Relaxed structures from a DFT study of CH3C(CH2)OH adsorbed on Rh(211)

They can include metastable forms and reference structures, such as a clean host or a free molecule. Learned potentials proposed many of the starting structures, and made any amorphous part.

A slab (C3H6ORh72), relaxed in rev-vdW-DF2 with the first 36 atoms held:
82
Lattice="10.4379 0 0 -2.0876 10.227 0 0 0 25" pbc="T T F"
Rh 9.394 0.852 6
Rh 7.307 2.557 6
Rh 5.219 4.261 6
Rh 3.131 5.966 6
Rh 1.044 7.67 6
Rh -1.044 9.375 6
Rh 3.479 0 6.778
Rh 1.392 1.704 6.778
Rh -0.696 3.409 6.778
Rh 7.654 5.114 6.778
Rh 5.567 6.818 6.778
Rh 3.479 8.523 6.778
Rh 5.915 0.852 7.556
Rh 3.827 2.557 7.556
Rh 1.74 4.261 7.556
Rh -0.348 5.966 7.556
Rh 8.002 7.67 7.556
Rh 5.915 9.375 7.556
Rh 0 0 8.334
Rh 8.35 1.704 8.334
Rh 6.263 3.409 8.334
Rh 4.175 5.114 8.334
Rh 2.088 6.818 8.334
Rh 0 8.523 8.334
Rh 2.436 0.852 9.112
Rh 0.348 2.557 9.112
Rh 8.698 4.261 9.112
Rh 6.611 5.966 9.112
Rh 4.523 7.67 9.112
Rh 2.436 9.375 9.112
Rh 6.959 0 9.89
Rh 4.871 1.704 9.89
Rh 2.783 3.409 9.89
Rh 0.696 5.114 9.89
Rh -1.392 6.818 9.89
Rh 6.959 8.523 9.89
Rh 7.29 2.542 10.649
Rh 9.384 0.838 10.654
Rh 5.208 4.248 10.656
Rh 3.121 5.952 10.657
Rh 1.032 7.655 10.656
Rh -1.052 9.358 10.66
Rh 1.379 1.687 11.39
Rh 9.721 3.388 11.396
Rh 7.632 5.093 11.4
Rh 5.551 6.796 11.4
Rh 3.464 8.496 11.398
Rh 1.378 10.202 11.397
Rh 5.928 0.835 12.198
Rh 3.829 2.553 12.176
Rh 1.74 4.261 12.175
Rh -0.357 5.972 12.181
Rh 7.987 7.68 12.205
Rh 5.919 9.369 12.189
Rh 0.005 0.008 13.019
Rh 8.356 1.706 13.022
Rh 6.262 3.398 13.035
Rh 4.173 5.112 13.045
Rh 2.083 6.816 13.043
Rh -0.001 8.525 13.043
Rh 2.425 0.846 13.692
Rh 0.342 2.551 13.695
Rh 8.693 4.245 13.698
Rh 6.605 5.927 13.696
Rh 4.502 7.654 13.69
Rh 2.431 9.367 13.695
Rh 6.926 0.005 14.44
Rh 4.821 1.668 14.411
Rh 2.745 3.363 14.417
Rh 0.661 5.069 14.413
Rh 9.019 6.756 14.411
Rh 6.936 8.49 14.486
H 0.392 0.587 16.128
H 8.561 1.148 16.086
O 8.129 0.308 16.364
C 7.035 9.512 16.369
C 6.548 8.201 16.57
H 5.482 8.041 16.743
H -1.312 9.185 16.723
C 8.39 9.999 16.783
H 7.219 7.46 17.011
H 0 0.146 17.822

A slab (C3H6ORh72), relaxed in rev-vdW-DF2 with the first 36 atoms held:
82
Lattice="10.4379 0 0 -2.0876 10.227 0 0 0 25" pbc="T T F"
Rh 9.394 0.852 6
Rh 7.307 2.557 6
Rh 5.219 4.261 6
Rh 3.131 5.966 6
Rh 1.044 7.67 6
Rh -1.044 9.375 6
Rh 3.479 0 6.778
Rh 1.392 1.704 6.778
Rh -0.696 3.409 6.778
Rh 7.654 5.114 6.778
Rh 5.567 6.818 6.778
Rh 3.479 8.523 6.778
Rh 5.915 0.852 7.556
Rh 3.827 2.557 7.556
Rh 1.74 4.261 7.556
Rh -0.348 5.966 7.556
Rh 8.002 7.67 7.556
Rh 5.915 9.375 7.556
Rh 0 0 8.334
Rh 8.35 1.704 8.334
Rh 6.263 3.409 8.334
Rh 4.175 5.114 8.334
Rh 2.088 6.818 8.334
Rh 0 8.523 8.334
Rh 2.436 0.852 9.112
Rh 0.348 2.557 9.112
Rh 8.698 4.261 9.112
Rh 6.611 5.966 9.112
Rh 4.523 7.67 9.112
Rh 2.436 9.375 9.112
Rh 6.959 0 9.89
Rh 4.871 1.704 9.89
Rh 2.783 3.409 9.89
Rh 0.696 5.114 9.89
Rh -1.392 6.818 9.89
Rh 6.959 8.523 9.89
Rh 1.033 7.651 10.65
Rh 9.38 0.841 10.661
Rh 7.294 2.542 10.656
Rh 5.208 4.249 10.657
Rh 3.12 5.952 10.656
Rh -1.056 9.362 10.654
Rh 1.377 1.689 11.39
Rh 9.72 3.391 11.397
Rh 7.631 5.093 11.398
Rh 5.549 6.798 11.4
Rh 3.464 8.496 11.4
Rh 1.375 10.202 11.396
Rh 5.922 0.844 12.181
Rh 3.827 2.557 12.175
Rh 1.736 4.262 12.176
Rh -0.368 5.975 12.199
Rh 7.996 7.673 12.189
Rh 5.927 9.361 12.205
Rh 0.007 0.007 13.02
Rh 8.353 1.704 13.043
Rh 6.261 3.404 13.043
Rh 4.174 5.111 13.045
Rh 2.077 6.815 13.035
Rh 0 8.528 13.022
Rh 2.43 0.845 13.695
Rh 0.344 2.545 13.692
Rh 8.692 4.255 13.695
Rh 6.599 5.941 13.69
Rh 4.485 7.657 13.696
Rh 2.42 9.366 13.698
Rh 4.834 1.661 14.413
Rh 2.746 3.362 14.417
Rh 0.671 5.058 14.411
Rh -1.379 6.787 14.44
Rh 4.816 10.187 14.411
Rh 6.928 8.492 14.485
H 0.466 0.503 16.149
H -0.598 8.623 16.093
O -1.331 8.026 16.368
C 7.901 8.785 16.374
C 6.718 8.035 16.566
H 9.23 0.532 16.739
H 6.784 6.957 16.731
C 8.092 10.21 16.799
H 5.853 8.533 17.006
H 0.113 0.015 17.839

A slab (C3H6ORh72), relaxed in rev-vdW-DF2 with the first 36 atoms held:
82
Lattice="10.4379 0 0 -2.0876 10.227 0 0 0 25" pbc="T T F"
Rh 9.394 0.852 6
Rh 7.307 2.557 6
Rh 5.219 4.261 6
Rh 3.131 5.966 6
Rh 1.044 7.67 6
Rh -1.044 9.375 6
Rh 3.479 0 6.778
Rh 1.392 1.704 6.778
Rh -0.696 3.409 6.778
Rh 7.654 5.114 6.778
Rh 5.567 6.818 6.778
Rh 3.479 8.523 6.778
Rh 5.915 0.852 7.556
Rh 3.827 2.557 7.556
Rh 1.74 4.261 7.556
Rh -0.348 5.966 7.556
Rh 8.002 7.67 7.556
Rh 5.915 9.375 7.556
Rh 0 0 8.334
Rh 8.35 1.704 8.334
Rh 6.263 3.409 8.334
Rh 4.175 5.114 8.334
Rh 2.088 6.818 8.334
Rh 0 8.523 8.334
Rh 2.436 0.852 9.112
Rh 0.348 2.557 9.112
Rh 8.698 4.261 9.112
Rh 6.611 5.966 9.112
Rh 4.523 7.67 9.112
Rh 2.436 9.375 9.112
Rh 6.959 0 9.89
Rh 4.871 1.704 9.89
Rh 2.783 3.409 9.89
Rh 0.696 5.114 9.89
Rh -1.392 6.818 9.89
Rh 6.959 8.523 9.89
Rh 9.382 0.838 10.658
Rh 7.296 2.54 10.658
Rh 5.211 4.249 10.655
Rh 3.116 5.952 10.657
Rh 1.031 7.655 10.654
Rh -1.055 9.362 10.656
Rh 1.375 1.681 11.4
Rh 9.728 3.384 11.398
Rh 7.64 5.09 11.396
Rh 5.547 6.798 11.394
Rh 3.458 8.503 11.394
Rh 1.37 10.204 11.398
Rh 5.893 0.864 12.203
Rh 3.834 2.558 12.18
Rh 1.754 4.246 12.205
Rh -0.343 5.957 12.181
Rh 8.001 7.673 12.174
Rh 5.907 9.378 12.18
Rh 8.348 1.707 13.042
Rh 6.266 3.42 13.041
Rh 4.174 5.115 13.018
Rh 2.088 6.815 13.039
Rh -0.004 8.516 13.04
Rh 8.346 10.224 13.043
Rh 2.417 0.82 13.693
Rh 0.331 2.546 13.698
Rh 8.689 4.253 13.697
Rh 6.608 5.964 13.69
Rh 4.517 7.661 13.693
Rh 2.423 9.345 13.691
Rh 4.87 1.645 14.448
Rh 0.649 5.083 14.416
Rh 9.008 6.778 14.413
Rh 6.919 8.479 14.416
Rh 4.833 10.178 14.412
Rh 2.74 3.384 14.479
H 5.155 4.511 15.752
C 3.677 2.501 16.233
H 4.757 2.174 16.363
O 4.481 4.803 16.412
C 3.454 3.904 16.468
H 2.974 1.799 16.69
H 2.003 5.392 17.008
H 1.507 3.705 17.372
C 2.35 4.405 17.352
H 2.736 4.529 18.38

A slab (C3H6ORh72), relaxed in rev-vdW-DF2 with the first 36 atoms held:
82
Lattice="10.4379 0 0 -2.0876 10.227 0 0 0 25" pbc="T T F"
Rh 9.394 0.852 6
Rh 7.307 2.557 6
Rh 5.219 4.261 6
Rh 3.131 5.966 6
Rh 1.044 7.67 6
Rh -1.044 9.375 6
Rh 3.479 0 6.778
Rh 1.392 1.704 6.778
Rh -0.696 3.409 6.778
Rh 7.654 5.114 6.778
Rh 5.567 6.818 6.778
Rh 3.479 8.523 6.778
Rh 5.915 0.852 7.556
Rh 3.827 2.557 7.556
Rh 1.74 4.261 7.556
Rh -0.348 5.966 7.556
Rh 8.002 7.67 7.556
Rh 5.915 9.375 7.556
Rh 0 0 8.334
Rh 8.35 1.704 8.334
Rh 6.263 3.409 8.334
Rh 4.175 5.114 8.334
Rh 2.088 6.818 8.334
Rh 0 8.523 8.334
Rh 2.436 0.852 9.112
Rh 0.348 2.557 9.112
Rh 8.698 4.261 9.112
Rh 6.611 5.966 9.112
Rh 4.523 7.67 9.112
Rh 2.436 9.375 9.112
Rh 6.959 0 9.89
Rh 4.871 1.704 9.89
Rh 2.783 3.409 9.89
Rh 0.696 5.114 9.89
Rh -1.392 6.818 9.89
Rh 6.959 8.523 9.89
Rh 9.382 0.838 10.657
Rh 7.294 2.539 10.654
Rh 5.206 4.247 10.658
Rh 3.117 5.955 10.659
Rh 1.031 7.657 10.657
Rh -1.055 9.363 10.657
Rh 1.373 1.685 11.397
Rh 9.725 3.383 11.399
Rh 7.639 5.092 11.393
Rh 5.548 6.8 11.392
Rh 3.457 8.506 11.396
Rh 1.37 10.208 11.399
Rh 5.89 0.867 12.209
Rh 3.815 2.561 12.194
Rh 1.75 4.252 12.194
Rh -0.338 5.957 12.186
Rh 8.001 7.673 12.176
Rh 5.908 9.378 12.177
Rh 10.436 0 13.046
Rh 8.339 1.704 13.038
Rh 6.263 3.421 13.025
Rh 4.178 5.116 13.026
Rh 2.092 6.817 13.042
Rh -0.001 8.522 13.046
Rh 2.42 0.837 13.691
Rh 0.32 2.545 13.692
Rh 8.681 4.254 13.694
Rh 6.605 5.963 13.69
Rh 4.519 7.659 13.693
Rh 2.428 9.356 13.695
Rh 4.867 1.667 14.434
Rh 0.639 5.077 14.411
Rh 9.006 6.775 14.412
Rh 6.922 8.479 14.416
Rh 4.843 10.169 14.412
Rh 2.751 3.381 14.511
H 5.521 4.329 16.214
C 3.654 3.282 16.459
O 4.325 2.031 16.612
C 2.245 3.336 16.589
H 4.119 5.372 16.552
H 3.656 1.326 16.733
H 1.674 2.433 16.828
C 4.586 4.408 16.79
H 1.798 4.269 16.947
H 4.834 4.379 17.865

A slab (C3H6ORh72), relaxed in rev-vdW-DF2 with the first 36 atoms held:
82
Lattice="10.4379 0 0 -2.0876 10.227 0 0 0 25" pbc="T T F"
Rh 9.394 0.852 6
Rh 7.307 2.557 6
Rh 5.219 4.261 6
Rh 3.131 5.966 6
Rh 1.044 7.67 6
Rh -1.044 9.375 6
Rh 3.479 0 6.778
Rh 1.392 1.704 6.778
Rh -0.696 3.409 6.778
Rh 7.654 5.114 6.778
Rh 5.567 6.818 6.778
Rh 3.479 8.523 6.778
Rh 5.915 0.852 7.556
Rh 3.827 2.557 7.556
Rh 1.74 4.261 7.556
Rh -0.348 5.966 7.556
Rh 8.002 7.67 7.556
Rh 5.915 9.375 7.556
Rh 0 0 8.334
Rh 8.35 1.704 8.334
Rh 6.263 3.409 8.334
Rh 4.175 5.114 8.334
Rh 2.088 6.818 8.334
Rh 0 8.523 8.334
Rh 2.436 0.852 9.112
Rh 0.348 2.557 9.112
Rh 8.698 4.261 9.112
Rh 6.611 5.966 9.112
Rh 4.523 7.67 9.112
Rh 2.436 9.375 9.112
Rh 6.959 0 9.89
Rh 4.871 1.704 9.89
Rh 2.783 3.409 9.89
Rh 0.696 5.114 9.89
Rh -1.392 6.818 9.89
Rh 6.959 8.523 9.89
Rh 9.383 0.839 10.658
Rh 7.29 2.542 10.658
Rh 5.207 4.247 10.657
Rh 3.121 5.952 10.658
Rh 1.032 7.656 10.654
Rh -1.054 9.359 10.66
Rh 1.378 1.686 11.392
Rh 9.722 3.39 11.395
Rh 7.633 5.094 11.397
Rh 5.549 6.797 11.396
Rh 3.462 8.498 11.398
Rh 1.377 10.204 11.394
Rh 5.934 0.835 12.21
Rh 3.832 2.553 12.177
Rh 1.74 4.26 12.175
Rh -0.359 5.971 12.178
Rh 7.983 7.679 12.196
Rh 5.922 9.367 12.191
Rh 0.003 0.007 13.028
Rh 8.358 1.707 13.03
Rh 6.264 3.405 13.041
Rh 4.174 5.112 13.046
Rh 2.075 6.814 13.04
Rh -0.002 8.527 13.039
Rh 2.423 0.848 13.692
Rh 0.346 2.551 13.694
Rh 8.692 4.253 13.696
Rh 6.604 5.945 13.695
Rh 4.493 7.65 13.683
Rh 2.417 9.364 13.695
Rh 4.819 1.669 14.413
Rh 2.748 3.366 14.417
Rh 0.66 5.067 14.412
Rh 9.018 6.768 14.41
Rh 4.825 10.205 14.436
Rh 6.944 8.492 14.498
H 9.706 0.025 16.408
C 7.503 9.165 16.429
C 6.211 8.602 16.524
O 5.139 9.55 16.584
H 5.007 6.817 16.71
H 4.301 9.056 16.695
H 8.352 8.602 16.823
H 6.724 6.599 17.092
C 5.881 7.295 17.182
H 5.664 7.456 18.253
